Relaxed point defects in GaSi2Fe3 (P4/mmm)

Each is one defect in a periodic cell, named by the atoms that it adds and removes. Nearby atoms may have rearranged, and its site needn't be the most stable one. Unless it was free, the lattice is the bulk crystal's, which may come from another functional.

One Fe vacancy (Fe35Ga12Si24, net moment 1.7 μB), relaxed in r2SCAN:
71
Lattice="-8.2579 5.5053 0 -16.5158 0 0 -5.5053 0 8.4041" pbc="T T T"
Ga -16.49 0.028 0.016
Ga -13.788 0.029 0.017
Ga -16.49 2.724 0.016
Ga -13.788 2.724 0.017
Fe -17.893 1.376 1.528
Fe -12.385 1.376 1.53
Fe -9.631 1.376 1.533
Fe -6.883 1.376 1.542
Fe -4.133 1.376 1.524
Fe -23.397 4.137 1.529
Fe -20.662 4.149 1.524
Fe -17.875 4.111 1.521
Fe -15.139 4.121 1.529
Fe -12.405 4.109 1.524
Fe -9.617 4.147 1.521
Si -16.505 0.015 2.822
Si -13.775 0.017 2.824
Si -8.263 0 2.826
Si -5.501 0.001 2.824
Si -16.505 2.738 2.822
Si -13.775 2.736 2.824
Si -22.017 2.751 2.824
Si -19.276 2.762 2.818
Si -11.003 2.76 2.823
Si -8.263 2.752 2.826
Si -19.26 5.497 2.823
Si -11.018 5.496 2.818
Fe -20.641 1.376 4.183
Fe -17.878 1.376 4.194
Fe -15.141 1.376 4.188
Fe -12.397 1.376 4.198
Fe -9.636 1.376 4.203
Fe -6.885 1.376 4.204
Fe -23.398 4.141 4.192
Fe -20.646 4.135 4.202
Fe -17.891 4.127 4.197
Fe -15.14 4.117 4.192
Fe -12.388 4.123 4.202
Fe -9.633 4.131 4.197
Si -22.029 2.761 5.572
Si -19.26 2.758 5.571
Si -16.523 2.755 5.591
Si -13.758 2.76 5.593
Si -11.013 2.756 5.586
Si -8.254 2.753 5.586
Si -27.518 5.5 5.571
Si -24.781 5.503 5.591
Si -22.016 5.498 5.593
Si -19.271 5.502 5.586
Si -16.512 5.504 5.586
Si -13.771 5.497 5.572
Fe -20.644 1.376 6.821
Fe -17.908 1.376 6.887
Fe -15.144 1.376 6.873
Fe -12.387 1.376 6.877
Fe -9.632 1.376 6.87
Fe -6.864 1.376 6.886
Fe -26.153 4.13 6.872
Fe -23.396 4.127 6.871
Fe -20.644 4.109 6.889
Fe -17.895 4.128 6.872
Fe -15.138 4.131 6.871
Fe -12.386 4.149 6.889
Ga -13.767 0 8.399
Ga -11.007 0 8.399
Ga -24.778 2.76 8.398
Ga -16.513 2.76 8.4
Ga -13.767 2.753 8.399
Ga -11.007 2.753 8.399
Ga -24.771 5.498 8.4
Ga -16.52 5.498 8.398

One Ga vacancy (Fe36Ga11Si24, net moment 6.4 μB), relaxed in r2SCAN:
71
Lattice="-8.2579 5.5053 0 -16.5158 0 0 -5.5053 0 8.4041" pbc="T T T"
Ga -11.02 0 0.001
Ga -8.258 0 0
Ga -16.516 2.708 0
Ga -13.758 2.752 0.018
Ga -8.258 2.797 0
Ga -5.5 2.753 0.018
Ga -13.764 0 0.085
Fe -17.842 1.249 1.468
Fe -15.16 1.385 1.54
Fe -12.375 1.384 1.537
Fe -9.634 1.411 1.532
Fe -6.875 1.374 1.515
Fe -4.087 1.377 1.548
Fe -23.418 4.12 1.54
Fe -20.633 4.121 1.537
Fe -17.892 4.095 1.532
Fe -15.133 4.131 1.515
Fe -12.345 4.129 1.548
Fe -9.584 4.256 1.468
Si -13.764 0 2.819
Si -11.003 0 2.817
Si -8.254 0 2.801
Si -5.506 0 2.806
Si -13.769 2.747 2.811
Si -11.026 2.729 2.849
Si -8.229 2.725 2.841
Si -22.027 2.758 2.811
Si -19.284 2.777 2.849
Si -16.487 2.781 2.841
Si -16.429 0 2.858
Si -2.792 0 2.87
Fe -20.647 1.384 4.241
Fe -17.89 1.384 4.163
Fe -15.145 1.376 4.216
Fe -12.396 1.372 4.21
Fe -9.625 1.372 4.194
Fe -6.876 1.376 4.188
Fe -23.403 4.129 4.216
Fe -20.654 4.134 4.21
Fe -17.883 4.134 4.194
Fe -15.134 4.129 4.188
Fe -12.389 4.121 4.241
Fe -9.632 4.121 4.163
Si -19.229 0 5.535
Si -5.592 0 5.546
Si -16.515 0 5.598
Si -13.767 0 5.603
Si -11.018 0 5.587
Si -8.257 0 5.585
Si -13.792 2.725 5.563
Si -10.995 2.729 5.555
Si -8.252 2.747 5.593
Si -22.05 2.781 5.563
Si -19.253 2.777 5.555
Si -16.51 2.758 5.593
Fe -20.695 1.249 6.936
Fe -17.934 1.377 6.856
Fe -15.146 1.374 6.889
Fe -12.387 1.411 6.872
Fe -9.646 1.384 6.867
Fe -6.861 1.385 6.864
Fe -26.192 4.129 6.856
Fe -23.404 4.131 6.889
Fe -20.645 4.095 6.872
Fe -17.904 4.121 6.867
Fe -15.119 4.12 6.864
Fe -12.437 4.256 6.936
Ga -8.257 0 8.319
Ga -11.001 0 8.403
Ga -24.779 2.752 8.386
Ga -16.521 2.753 8.386

One Si vacancy (Fe36Ga12Si23, net moment 3.2 μB), relaxed in r2SCAN:
71
Lattice="-8.2579 5.5053 0 -16.5158 0 0 -5.5053 0 8.4041" pbc="T T T"
Ga -10.986 2.779 0.019
Ga -8.286 2.773 0.018
Ga -10.983 5.473 0.024
Ga -8.296 5.466 0.069
Fe -4.11 1.348 1.526
Fe -17.909 1.416 1.51
Fe -15.133 1.386 1.5
Fe -12.369 1.389 1.522
Fe -9.637 1.376 1.532
Fe -6.901 1.39 1.528
Fe -23.358 4.105 1.503
Fe -20.651 4.128 1.534
Fe -17.899 4.128 1.539
Fe -15.144 4.13 1.53
Fe -12.389 4.126 1.533
Si -13.783 0.008 2.824
Si -5.512 0.005 2.824
Si -22.004 2.727 2.83
Si -16.51 2.733 2.83
Si -13.764 2.747 2.825
Si -19.289 2.763 2.835
Si -11.009 2.756 2.827
Si -8.276 2.791 2.816
Fe -24.837 5.437 2.753
Si -19.279 5.5 2.829
Si -16.513 5.503 2.829
Si -10.966 5.48 2.81
Fe -20.646 1.364 4.2
Fe -17.916 1.391 4.206
Fe -15.131 1.38 4.203
Fe -12.389 1.371 4.199
Fe -9.638 1.381 4.192
Fe -6.887 1.373 4.203
Fe -23.382 4.102 4.212
Fe -20.647 4.127 4.207
Fe -17.898 4.131 4.206
Fe -15.141 4.127 4.188
Fe -12.379 4.126 4.197
Fe -9.657 4.105 4.216
Si -19.286 0 5.598
Si -16.512 0.004 5.556
Si -13.77 0 5.587
Si -8.269 0.005 5.573
Si -5.499 0.001 5.578
Si -22.024 2.739 5.589
Si -16.525 2.744 5.574
Si -13.758 2.742 5.572
Si -11.027 2.743 5.594
Si -8.251 2.732 5.597
Si -19.272 2.75 5.59
Si -19.265 5.503 5.584
Fe -15.141 4.126 6.824
Fe -6.882 1.347 6.894
Fe -20.654 1.372 6.879
Fe -17.889 1.373 6.869
Fe -15.144 1.39 6.886
Fe -12.392 1.371 6.873
Fe -9.637 1.368 6.874
Fe -26.154 4.125 6.868
Fe -23.403 4.128 6.875
Fe -20.644 4.128 6.872
Fe -17.876 4.126 6.889
Fe -12.412 4.123 6.893
Ga -19.261 0.008 8.392
Ga -11.016 0.003 8.403
Ga -19.264 2.748 8.393
Ga -11.001 2.733 8.393
Ga -24.787 2.756 8.392
Ga -22.019 2.76 8.391
Ga -24.781 5.503 8.397
Ga -22.021 5.503 8.4
